Relaxed structures from a DFT study of these cases:
- tetrakis(tert-butoxo)hafnium adsorbed on a full inhibitor layer of pyridine (bound by pyridine → pyridine*; 2.5 per nm²) on bare Ru(0001)
- the reaction Hf(OtBu)4 → C16H35HfO4* + H* (by C-H scission; Hf(OtBu)4 = tetrakis(tert-butoxo)hafnium) at a full inhibitor layer of pyridine (bound by pyridine → pyridine*; 2.5 per nm²) on bare Ru(0001)
- the reaction Hf(OtBu)4 → Hf(OtBu)3* + OtBu* (Hf(OtBu)4 = tetrakis(tert-butoxo)hafnium) at a full inhibitor layer of pyridine (bound by pyridine → pyridine*; 2.5 per nm²) on bare Ru(0001)
- tetrakis(tert-butoxo)hafnium adsorbed on a full inhibitor layer of pyridine (bound by pyridine → pyridine*; 2.5 per nm²), less one molecule per cell, on bare Ru(0001)
- the reaction Hf(OtBu)4 → C16H35HfO4* + H* (by C-H scission; Hf(OtBu)4 = tetrakis(tert-butoxo)hafnium) at a full inhibitor layer of pyridine (bound by pyridine → pyridine*; 2.5 per nm²), less one molecule per cell, on bare Ru(0001)
- the reaction Hf(OtBu)4 → Hf(OtBu)3* + OtBu* (Hf(OtBu)4 = tetrakis(tert-butoxo)hafnium) at a full inhibitor layer of pyridine (bound by pyridine → pyridine*; 2.5 per nm²), less one molecule per cell, on bare Ru(0001)

They can include metastable forms and reference structures, such as a clean host or a free molecule. Learned potentials proposed many of the starting structures, and made any amorphous part.

A slab (C36H56HfN4O4Ru100), relaxed in r2SCAN+rVV10 with the first 50 atoms held:
201
Lattice="13.485 0 0 -6.7425 11.6784 0 0 0 30" pbc="T T F"
Ru 0 1.557 6
Ru 2.697 1.557 6
Ru 5.394 1.557 6
Ru 8.091 1.557 6
Ru 10.788 1.557 6
Ru -1.349 3.893 6
Ru 1.348 3.893 6
Ru 4.045 3.893 6
Ru 6.742 3.893 6
Ru 9.439 3.893 6
Ru -2.697 6.229 6
Ru 0 6.229 6
Ru 2.697 6.229 6
Ru 5.394 6.229 6
Ru 8.091 6.229 6
Ru -4.046 8.564 6
Ru -1.349 8.564 6
Ru 1.348 8.564 6
Ru 4.045 8.564 6
Ru 6.742 8.564 6
Ru -5.394 10.9 6
Ru -2.697 10.9 6
Ru 0 10.9 6
Ru 2.697 10.9 6
Ru 5.394 10.9 6
Ru 1.348 0.779 8.126
Ru 4.045 0.779 8.126
Ru 6.742 0.779 8.126
Ru 9.439 0.779 8.126
Ru 12.136 0.779 8.126
Ru 0 3.114 8.126
Ru 2.697 3.114 8.126
Ru 5.394 3.114 8.126
Ru 8.091 3.114 8.126
Ru 10.788 3.114 8.126
Ru -1.349 5.45 8.126
Ru 1.348 5.45 8.126
Ru 4.045 5.45 8.126
Ru 6.742 5.45 8.126
Ru 9.439 5.45 8.126
Ru -2.697 7.786 8.126
Ru 0 7.786 8.126
Ru 2.697 7.786 8.126
Ru 5.394 7.786 8.126
Ru 8.091 7.786 8.126
Ru -4.046 10.121 8.126
Ru -1.349 10.121 8.126
Ru 1.348 10.121 8.126
Ru 4.045 10.121 8.126
Ru 6.742 10.121 8.126
Ru 0.004 1.549 10.244
Ru 8.106 1.542 10.233
Ru 2.698 1.571 10.211
Ru 5.401 1.561 10.234
Ru 10.793 1.553 10.24
Ru -1.346 3.885 10.222
Ru -2.715 6.24 10.234
Ru 0.02 6.222 10.216
Ru 5.399 6.228 10.247
Ru -4.052 8.574 10.245
Ru -1.36 8.568 10.242
Ru 4.048 8.559 10.242
Ru 6.743 8.57 10.247
Ru 1.367 3.903 10.256
Ru 4.043 3.901 10.264
Ru 6.751 3.885 10.257
Ru 9.449 3.883 10.259
Ru 2.698 6.222 10.262
Ru 8.076 6.227 10.253
Ru 1.359 8.569 10.258
Ru -5.395 10.885 10.271
Ru -2.689 10.883 10.252
Ru -0.001 10.89 10.26
Ru 2.697 10.893 10.254
Ru 5.398 10.889 10.27
Ru 4.036 0.788 12.249
Ru 1.364 0.799 12.286
Ru 9.489 0.808 12.293
Ru 12.153 0.772 12.277
Ru -0.016 3.08 12.309
Ru 5.419 3.104 12.324
Ru 10.843 3.132 12.328
Ru 4.052 5.424 12.312
Ru 6.713 5.448 12.298
Ru -1.392 5.491 12.286
Ru 9.43 5.468 12.254
Ru -2.703 7.791 12.316
Ru -0.011 7.781 12.257
Ru 5.392 7.766 12.325
Ru -1.306 10.09 12.299
Ru 1.319 10.089 12.304
Ru 6.742 10.161 12.3
Ru 6.773 0.727 12.366
Ru 2.74 3.043 12.402
Ru 8.166 3.129 12.4
Ru 1.288 5.433 12.391
Ru 2.634 7.768 12.386
Ru 8.088 7.755 12.387
Ru 4.05 10.143 12.371
Ru -4.061 10.16 12.409
H 2.753 4.598 13.329
H 3.636 1.053 14.131
H 1.863 1.063 14.193
C 2.766 1.768 14.193
C 6.172 1.384 14.412
C 8.57 1.92 14.352
N 5.81 2.74 14.371
C -0.789 2.921 14.442
C 11.384 3.54 14.411
C 6.837 3.642 14.376
C 0.379 3.71 14.403
C -2.037 4.998 14.401
N 0.436 5.098 14.378
C -0.808 5.714 14.389
C 3.876 7.162 14.401
C 9.133 7.427 14.417
N -3.005 7.814 14.403
N 5.038 7.903 14.414
C 2.453 9.142 14.389
C -2.762 9.161 14.397
C 4.894 9.286 14.436
C 7.51 0.933 14.451
C 8.212 3.302 14.529
C 2.57 7.721 14.535
C 8.049 8.332 14.517
C -5.13 9.745 14.477
C 3.643 9.955 14.505
H 1.317 3.262 14.64
H 6.54 4.684 14.574
H 4.014 6.103 14.634
H -1.73 9.449 14.617
H 1.492 9.594 14.644
C -3.77 10.153 14.562
H 9.571 1.611 14.65
H -0.821 6.758 14.69
H 5.403 0.728 14.788
H -0.703 1.899 14.803
H -2.891 5.551 14.76
H 8.959 6.406 14.75
H 5.778 9.821 14.757
H -5.876 10.461 14.808
H 8.895 4.03 14.946
H 1.761 7.103 14.908
H 7.103 7.987 14.916
H 0.98 11.656 14.916
H 3.584 10.94 14.956
H -3.494 11.098 15.005
H 10.648 3.103 15.081
H 4.198 3.782 15.578
C 2.885 2.097 15.772
H 2.496 4.257 15.779
H -0.018 8.677 15.798
C 3.263 3.544 16.083
H 1.364 0.649 16.317
O 3.91 1.26 16.289
H 0.769 2.323 16.352
C 1.627 1.686 16.545
H -1.38 8.091 16.758
C -0.332 8.392 16.805
H 1.643 10.345 16.844
H 6.64 4.069 16.938
H 8.454 2.268 16.99
H 0.267 7.534 17.118
H 3.403 3.637 17.165
O -0.931 10.656 17.274
H 1.858 1.743 17.61
Hf 4.953 0.639 17.803
C -0.155 9.566 17.761
C 1.304 10.006 17.824
C 6.77 4.208 18.012
C 8.568 2.453 18.059
H 1.951 9.186 18.144
H 9.337 3.215 18.202
H 7.497 5.007 18.178
O 6.269 1.907 18.366
H 5.812 4.516 18.436
H 8.901 1.529 18.536
H 1.415 10.834 18.528
C 7.235 2.903 18.65
H -1.713 8.922 19.109
C -0.655 9.186 19.151
O 3.777 0.332 19.285
H -0.097 8.336 19.55
H 1.177 0.482 19.704
H -0.537 10.027 19.84
H 1.921 2.049 20.067
C 7.339 3.048 20.164
H -4.343 10.021 20.291
C 1.798 1.023 20.42
H 8.087 3.797 20.43
C 3.157 0.345 20.558
H 7.624 2.095 20.614
H 6.378 3.354 20.581
C -3.755 10.58 21.02
H -2.782 10.098 21.122
H 4.179 2.146 21.165
H 1.279 1.048 21.381
C 4.05 1.121 21.519
H 5.035 0.654 21.58
H -4.264 10.54 21.985
H 3.617 1.15 22.521

A slab (C36H56HfN4O4Ru100), relaxed in r2SCAN+rVV10 with the first 50 atoms held:
201
Lattice="13.485 0 0 -6.7425 11.6784 0 0 0 30" pbc="T T F"
Ru 0 1.557 6
Ru 2.697 1.557 6
Ru 5.394 1.557 6
Ru 8.091 1.557 6
Ru 10.788 1.557 6
Ru -1.349 3.893 6
Ru 1.348 3.893 6
Ru 4.045 3.893 6
Ru 6.742 3.893 6
Ru 9.439 3.893 6
Ru -2.697 6.229 6
Ru 0 6.229 6
Ru 2.697 6.229 6
Ru 5.394 6.229 6
Ru 8.091 6.229 6
Ru -4.046 8.564 6
Ru -1.349 8.564 6
Ru 1.348 8.564 6
Ru 4.045 8.564 6
Ru 6.742 8.564 6
Ru -5.394 10.9 6
Ru -2.697 10.9 6
Ru 0 10.9 6
Ru 2.697 10.9 6
Ru 5.394 10.9 6
Ru 1.348 0.779 8.126
Ru 4.045 0.779 8.126
Ru 6.742 0.779 8.126
Ru 9.439 0.779 8.126
Ru 12.136 0.779 8.126
Ru 0 3.114 8.126
Ru 2.697 3.114 8.126
Ru 5.394 3.114 8.126
Ru 8.091 3.114 8.126
Ru 10.788 3.114 8.126
Ru -1.349 5.45 8.126
Ru 1.348 5.45 8.126
Ru 4.045 5.45 8.126
Ru 6.742 5.45 8.126
Ru 9.439 5.45 8.126
Ru -2.697 7.786 8.126
Ru 0 7.786 8.126
Ru 2.697 7.786 8.126
Ru 5.394 7.786 8.126
Ru 8.091 7.786 8.126
Ru -4.046 10.121 8.126
Ru -1.349 10.121 8.126
Ru 1.348 10.121 8.126
Ru 4.045 10.121 8.126
Ru 6.742 10.121 8.126
Ru 0.004 1.549 10.244
Ru 8.106 1.542 10.233
Ru 2.697 1.571 10.211
Ru 5.401 1.562 10.233
Ru 10.793 1.552 10.24
Ru -1.346 3.885 10.222
Ru -2.715 6.239 10.235
Ru 0.02 6.222 10.217
Ru 5.398 6.227 10.247
Ru -4.052 8.575 10.246
Ru -1.36 8.568 10.242
Ru 4.048 8.559 10.241
Ru 6.743 8.569 10.247
Ru 1.366 3.903 10.256
Ru 4.043 3.901 10.264
Ru 6.751 3.885 10.26
Ru 9.449 3.884 10.26
Ru 2.698 6.222 10.261
Ru 8.076 6.227 10.252
Ru 1.359 8.568 10.258
Ru -5.395 10.885 10.272
Ru -2.689 10.883 10.252
Ru -0.001 10.89 10.259
Ru 2.697 10.893 10.253
Ru 5.398 10.889 10.269
Ru 4.035 0.789 12.248
Ru 1.362 0.799 12.285
Ru 9.488 0.807 12.295
Ru 12.152 0.772 12.277
Ru -0.017 3.081 12.31
Ru 5.419 3.105 12.329
Ru 10.841 3.132 12.329
Ru 4.052 5.424 12.312
Ru -1.393 5.492 12.288
Ru 6.713 5.451 12.297
Ru 9.428 5.468 12.254
Ru -2.704 7.791 12.317
Ru -0.011 7.781 12.256
Ru 5.392 7.765 12.326
Ru -1.308 10.089 12.298
Ru 1.319 10.088 12.302
Ru 6.741 10.161 12.3
Ru 6.774 0.724 12.365
Ru 2.738 3.045 12.4
Ru 8.164 3.127 12.398
Ru 1.287 5.434 12.392
Ru 2.635 7.767 12.382
Ru 8.088 7.756 12.388
Ru 4.05 10.143 12.369
Ru -4.062 10.161 12.415
H 2.751 4.599 13.328
H 3.628 1.057 14.131
H 1.857 1.076 14.195
C 2.762 1.777 14.19
C 7.518 0.916 14.447
C 6.173 1.351 14.404
C 8.565 1.917 14.363
N 5.794 2.704 14.379
C -0.797 2.923 14.443
C 11.378 3.546 14.411
C 6.806 3.616 14.403
C 0.373 3.711 14.403
C -2.04 5.003 14.402
N 0.432 5.099 14.378
C -0.811 5.718 14.391
C 3.876 7.166 14.4
C 9.133 7.432 14.42
N -3.005 7.817 14.406
N 5.038 7.907 14.416
C 2.453 9.146 14.388
C -2.76 9.164 14.398
C 4.894 9.29 14.433
C 8.187 3.292 14.534
C 2.57 7.725 14.532
C 8.05 8.339 14.518
C -5.126 9.752 14.48
C 3.643 9.959 14.502
H 1.31 3.262 14.642
H 6.497 4.651 14.605
H 4.015 6.107 14.633
H -1.726 9.449 14.615
H 1.492 9.597 14.641
C -3.766 10.158 14.567
H 9.567 1.62 14.667
H -0.822 6.761 14.696
H 5.407 0.676 14.756
H -0.713 1.902 14.806
H -2.894 5.556 14.763
H 8.958 6.412 14.754
H 5.778 9.826 14.752
H -5.872 10.468 14.81
H 8.866 4.03 14.941
H 1.76 7.109 14.905
H 7.104 7.995 14.917
H 0.997 11.641 14.913
H 3.584 10.945 14.951
H -3.489 11.1 15.015
H 10.639 3.11 15.078
H 4.194 3.805 15.568
C 2.889 2.115 15.767
H 2.491 4.275 15.77
H 0.016 8.714 15.828
C 3.261 3.565 16.073
H 1.387 0.656 16.333
O 3.912 1.281 16.281
H 0.771 2.323 16.355
C 1.638 1.698 16.549
H -1.354 8.229 16.832
H 1.788 10.322 16.801
H 7.329 4.617 16.91
C -0.292 8.484 16.85
H 9.116 2.834 17.053
H 3.401 3.66 17.156
H 0.271 7.611 17.187
O -0.768 10.791 17.231
Hf 5.267 0.883 17.611
H 1.877 1.771 17.612
O 6.671 2.195 17.756
C -0.046 9.685 17.757
C 1.435 10.051 17.797
C 7.147 4.523 17.981
C 8.951 2.781 18.13
H 6.091 4.73 18.168
H 2.04 9.216 18.158
H 9.189 1.769 18.463
C 7.497 3.114 18.451
H 7.748 5.27 18.504
H 1.591 10.907 18.459
H 9.631 3.48 18.622
H -1.624 9.181 19.143
C -0.552 9.389 19.166
H 1.897 0.015 19.281
O 4.409 0.839 19.314
H -0.038 8.526 19.593
H 2.369 2.455 19.768
H -0.382 10.251 19.817
C 7.234 2.97 19.947
H -3.811 10.439 19.982
H 6.184 3.176 20.165
C -4.268 11.413 20.164
H 7.457 1.951 20.272
C 3.554 0.776 20.441
H 7.853 3.661 20.522
C 2.938 2.156 20.651
H 3.721 2.896 20.824
H -4.951 11.324 21.012
H 2.265 2.154 21.511
H -1.908 11.07 21.494
C 4.392 0.376 21.652
H 5.194 1.099 21.807
H 3.777 0.338 22.553

A slab (C31H51HfN3O4Ru100), relaxed in r2SCAN+rVV10 with the first 50 atoms held:
190
Lattice="13.485 0 0 -6.7425 11.6784 0 0 0 30" pbc="T T F"
Ru 0 1.557 6
Ru 2.697 1.557 6
Ru 5.394 1.557 6
Ru 8.091 1.557 6
Ru 10.788 1.557 6
Ru -1.349 3.893 6
Ru 1.348 3.893 6
Ru 4.045 3.893 6
Ru 6.742 3.893 6
Ru 9.439 3.893 6
Ru -2.697 6.229 6
Ru 0 6.229 6
Ru 2.697 6.229 6
Ru 5.394 6.229 6
Ru 8.091 6.229 6
Ru -4.046 8.564 6
Ru -1.349 8.564 6
Ru 1.348 8.564 6
Ru 4.045 8.564 6
Ru 6.742 8.564 6
Ru -5.394 10.9 6
Ru -2.697 10.9 6
Ru 0 10.9 6
Ru 2.697 10.9 6
Ru 5.394 10.9 6
Ru 1.348 0.779 8.126
Ru 4.045 0.779 8.126
Ru 6.742 0.779 8.126
Ru 9.439 0.779 8.126
Ru 12.136 0.779 8.126
Ru 0 3.114 8.126
Ru 2.697 3.114 8.126
Ru 5.394 3.114 8.126
Ru 8.091 3.114 8.126
Ru 10.788 3.114 8.126
Ru -1.349 5.45 8.126
Ru 1.348 5.45 8.126
Ru 4.045 5.45 8.126
Ru 6.742 5.45 8.126
Ru 9.439 5.45 8.126
Ru -2.697 7.786 8.126
Ru 0 7.786 8.126
Ru 2.697 7.786 8.126
Ru 5.394 7.786 8.126
Ru 8.091 7.786 8.126
Ru -4.046 10.121 8.126
Ru -1.349 10.121 8.126
Ru 1.348 10.121 8.126
Ru 4.045 10.121 8.126
Ru 6.742 10.121 8.126
Ru -0.004 1.549 10.236
Ru 2.701 1.555 10.237
Ru 8.091 1.557 10.248
Ru 10.787 1.563 10.233
Ru -1.357 3.882 10.239
Ru 1.357 3.892 10.242
Ru -2.71 6.222 10.23
Ru 0.014 6.225 10.227
Ru 5.392 6.221 10.247
Ru -4.046 8.57 10.242
Ru -1.349 8.565 10.242
Ru 4.048 8.56 10.238
Ru 6.748 8.562 10.245
Ru 5.398 1.558 10.261
Ru 4.05 3.892 10.267
Ru 6.746 3.89 10.262
Ru 9.449 3.885 10.259
Ru 2.692 6.216 10.27
Ru 8.079 6.226 10.258
Ru 1.349 8.571 10.252
Ru -5.391 10.884 10.258
Ru -2.691 10.899 10.256
Ru -0.001 10.903 10.261
Ru 2.692 10.889 10.256
Ru 5.391 10.885 10.276
Ru 1.35 0.774 12.265
Ru 4.052 0.811 12.293
Ru 6.758 0.772 12.299
Ru 9.429 0.816 12.288
Ru 12.155 0.773 12.278
Ru 0.016 3.051 12.328
Ru 2.722 3.102 12.292
Ru 5.427 3.116 12.313
Ru 8.108 3.11 12.3
Ru 4.044 5.42 12.304
Ru 6.744 5.427 12.292
Ru 9.403 5.431 12.282
Ru -1.375 5.455 12.316
Ru -2.686 7.771 12.288
Ru -0.002 7.782 12.273
Ru 2.648 7.755 12.35
Ru 5.402 7.762 12.326
Ru -1.298 10.123 12.312
Ru 1.314 10.151 12.33
Ru 6.757 10.173 12.296
Ru 10.796 3.099 12.398
Ru 1.325 5.401 12.374
Ru 8.1 7.768 12.38
Ru -4.06 10.186 12.422
Ru 4.041 10.152 12.365
C -2.696 9.274 14.32
C -1.892 3.531 14.443
C 0.626 3.567 14.41
H 5.409 3.615 14.395
C -0.512 5.64 14.405
C 3.818 7.22 14.351
C -4.207 7.463 14.406
N -2.886 7.909 14.35
N 5.036 7.885 14.394
C 2.556 9.329 14.378
C 4.992 9.267 14.43
C -0.604 2.853 14.459
C -1.771 4.984 14.45
N 0.738 4.983 14.506
C 2.56 7.892 14.478
C 8.159 8.326 14.52
H -1.659 9.596 14.503
C -5.071 9.756 14.502
C 3.799 10.033 14.52
H 3.704 1.765 14.612
H 3.884 6.154 14.609
H 1.636 9.858 14.648
C -3.731 10.224 14.559
H 1.537 3.06 14.714
H 9.159 6.427 14.717
H -0.49 6.675 14.729
H 5.919 9.736 14.727
H -0.563 1.82 14.796
H -2.593 5.571 14.831
H 1.688 7.397 14.896
H 7.239 7.942 14.947
H -5.835 10.441 14.855
H 3.82 11.031 14.942
H -3.485 11.201 14.949
H 10.796 3.099 15.048
C 5.566 3.553 15.491
C 3.802 1.798 15.71
H 6.352 2.82 15.685
O 3.265 4.132 15.708
H 5.903 4.548 15.794
H -0.192 8.973 15.889
H 4.536 1.046 16.014
C 4.236 3.198 16.139
H 2.832 1.553 16.152
H -2.071 7.357 16.416
Hf 1.889 5.286 16.682
H 5.569 6.934 16.651
O 0.464 6.656 16.86
H 3.817 8.755 16.982
C 0.043 8.997 16.957
H 1.103 9.234 17.067
H 0.248 1.505 17.195
H -0.546 9.792 17.422
H -1.399 3.419 17.497
C -1.756 7.326 17.458
C -0.263 7.631 17.572
C 4.4 3.192 17.666
O 3.222 6.282 17.664
C 5.573 6.795 17.735
O 1.158 3.891 17.764
H -1.965 6.331 17.854
H 5.196 2.504 17.96
H 4.642 4.189 18.027
H 5.885 5.775 17.957
H -2.346 8.054 18.021
H 3.47 2.876 18.14
C 3.849 8.56 18.056
C 0.571 1.635 18.231
H 6.313 7.474 18.167
H 1.619 1.339 18.306
C 4.185 7.09 18.307
C -1.066 3.506 18.534
H 2.879 8.816 18.482
H 4.604 9.211 18.504
C 0.398 3.095 18.647
H -1.187 4.544 18.846
H -0.022 0.974 18.867
C 0.153 7.599 19.043
H 1.227 7.75 19.135
H 11.784 2.878 19.162
H -0.091 6.626 19.474
H -0.365 8.371 19.617
C 4.149 6.777 19.801
H 4.371 5.72 19.967
H 1.969 3.038 20.131
C 0.916 3.317 20.065
H 3.159 6.986 20.209
H 0.823 4.37 20.335
H 4.884 7.375 20.344
H 0.352 2.721 20.786

A slab (C31H51HfN3O4Ru100), relaxed in r2SCAN+rVV10 with the first 50 atoms held:
190
Lattice="13.485 0 0 -6.7425 11.6784 0 0 0 30" pbc="T T F"
Ru 0 1.557 6
Ru 2.697 1.557 6
Ru 5.394 1.557 6
Ru 8.091 1.557 6
Ru 10.788 1.557 6
Ru -1.349 3.893 6
Ru 1.348 3.893 6
Ru 4.045 3.893 6
Ru 6.742 3.893 6
Ru 9.439 3.893 6
Ru -2.697 6.229 6
Ru 0 6.229 6
Ru 2.697 6.229 6
Ru 5.394 6.229 6
Ru 8.091 6.229 6
Ru -4.046 8.564 6
Ru -1.349 8.564 6
Ru 1.348 8.564 6
Ru 4.045 8.564 6
Ru 6.742 8.564 6
Ru -5.394 10.9 6
Ru -2.697 10.9 6
Ru 0 10.9 6
Ru 2.697 10.9 6
Ru 5.394 10.9 6
Ru 1.348 0.779 8.126
Ru 4.045 0.779 8.126
Ru 6.742 0.779 8.126
Ru 9.439 0.779 8.126
Ru 12.136 0.779 8.126
Ru 0 3.114 8.126
Ru 2.697 3.114 8.126
Ru 5.394 3.114 8.126
Ru 8.091 3.114 8.126
Ru 10.788 3.114 8.126
Ru -1.349 5.45 8.126
Ru 1.348 5.45 8.126
Ru 4.045 5.45 8.126
Ru 6.742 5.45 8.126
Ru 9.439 5.45 8.126
Ru -2.697 7.786 8.126
Ru 0 7.786 8.126
Ru 2.697 7.786 8.126
Ru 5.394 7.786 8.126
Ru 8.091 7.786 8.126
Ru -4.046 10.121 8.126
Ru -1.349 10.121 8.126
Ru 1.348 10.121 8.126
Ru 4.045 10.121 8.126
Ru 6.742 10.121 8.126
Ru 2.701 1.552 10.243
Ru 8.086 1.554 10.25
Ru 10.784 1.557 10.241
Ru -1.356 3.881 10.239
Ru 1.348 3.878 10.239
Ru -2.703 6.221 10.243
Ru 0.006 6.228 10.21
Ru 2.708 6.226 10.244
Ru 5.397 6.219 10.249
Ru -4.044 8.568 10.248
Ru -1.35 8.565 10.247
Ru 1.349 8.571 10.246
Ru 4.053 8.562 10.233
Ru 6.753 8.557 10.246
Ru 2.689 10.889 10.249
Ru -0.002 1.569 10.257
Ru 5.394 1.556 10.258
Ru 4.046 3.89 10.268
Ru 6.742 3.886 10.261
Ru 9.442 3.888 10.268
Ru 8.09 6.222 10.253
Ru -5.391 10.888 10.264
Ru -2.692 10.894 10.252
Ru -0.002 10.902 10.26
Ru 5.392 10.89 10.27
Ru 1.342 0.767 12.28
Ru 4.048 0.811 12.294
Ru 6.743 0.776 12.302
Ru 9.427 0.807 12.287
Ru 12.141 0.759 12.279
Ru 2.73 3.083 12.313
Ru 5.398 3.112 12.309
Ru 8.095 3.11 12.306
Ru 10.753 3.069 12.325
Ru -1.367 5.436 12.329
Ru 1.36 5.44 12.295
Ru 4.063 5.423 12.297
Ru 6.742 5.403 12.304
Ru 9.406 5.417 12.291
Ru -2.669 7.764 12.309
Ru 0.007 7.782 12.268
Ru 2.667 7.765 12.332
Ru 5.411 7.76 12.324
Ru -1.299 10.124 12.315
Ru 1.308 10.138 12.324
Ru 6.753 10.168 12.292
Ru -0.016 3.045 12.423
Ru 8.104 7.769 12.367
Ru -4.061 10.174 12.429
Ru 4.04 10.159 12.367
C -2.603 9.221 14.347
C -1.237 3.533 14.405
C 1.176 3.854 14.36
N 1.078 5.233 14.36
C -0.205 5.765 14.368
C 3.853 7.256 14.35
C -4.092 7.392 14.409
N -2.78 7.852 14.397
N 5.082 7.898 14.393
C 5.053 9.282 14.403
C 2.62 9.38 14.387
C -1.385 4.978 14.454
C 2.607 7.943 14.471
C 8.255 8.242 14.511
H -1.572 9.552 14.538
C -4.987 9.677 14.517
C 3.871 10.066 14.52
C 0.069 2.975 14.57
H 2.185 3.479 14.577
H 3.878 6.198 14.627
H -0.266 6.817 14.647
C -3.654 10.164 14.564
H 11.385 2.922 14.683
H 9.284 6.341 14.681
H 5.991 9.744 14.684
H 1.707 9.924 14.651
H 4.492 3.137 14.914
H -2.27 5.408 14.905
H 1.772 7.417 14.912
H 7.338 7.848 14.938
H -5.759 10.346 14.879
H -3.417 11.149 14.947
H 3.914 11.065 14.938
H 0.224 1.981 14.972
H 5.871 5.224 14.965
H 5.7 2.299 15.891
C 4.799 2.916 15.943
H 0.016 8.651 15.922
H 7.09 4.492 16.011
C 6.139 5.031 16.01
H 4.003 2.338 16.423
H 6.27 5.992 16.512
C 5.056 4.209 16.703
O 3.84 4.969 16.711
H -1.328 6.651 16.672
H 5 8.279 17.024
C 0.181 8.912 16.97
H 1.134 9.441 17.046
H 1.492 2.852 17.342
H -0.619 9.586 17.284
O 1.256 6.812 17.353
H 0.116 3.922 17.662
C -1.118 6.902 17.711
H 3.667 9.255 17.669
C 0.204 7.652 17.829
C 4.693 8.925 17.851
H 5.342 9.806 17.857
C 0.682 3.069 18.045
H 0.016 2.203 18.077
C 5.471 3.906 18.142
Hf 2.779 5.846 18.092
H -1.942 7.514 18.087
H 6.388 3.313 18.164
H -1.08 5.979 18.294
H 6.529 7.048 18.566
H 4.687 3.345 18.657
H 5.654 4.832 18.694
O 3.91 7.043 19.097
H 2.876 1.958 19.215
C 4.777 8.164 19.171
O 2.114 4.509 19.322
C 0.473 8.015 19.288
C 1.26 3.378 19.426
C 6.198 7.659 19.407
H 1.429 8.533 19.38
H 6.893 8.494 19.52
H -0.312 8.663 19.684
C 2.088 2.2 19.93
H 0.51 7.111 19.904
H 1.463 1.315 20.066
H -0.426 4.571 20.061
H 3.32 9.418 20.167
H 6.235 7.052 20.313
C 4.329 9.039 20.337
C 0.151 3.715 20.417
H -0.528 2.871 20.549
H 4.999 9.892 20.461
H 2.552 2.451 20.885
H 4.328 8.458 21.261
H 0.584 3.971 21.385
